Relaxed crystal structures

YInSe3 (Pnma), relaxed in r2SCAN+rVV10:
{"group": "Pnma", "cell": {"a": 12.092, "b": 3.99, "c": 10.105}, "sites": [["Y", "4c", 0.3051, 0.25, 0.5108], ["In", "4c", -0.0025, 0.25, 0.3065], ["Se", "4c", 0.0523, 0.25, 0.8711], ["Se", "4c", 0.8751, 0.25, 0.5142], ["Se", "4c", 0.1977, 0.25, 0.2198]]}
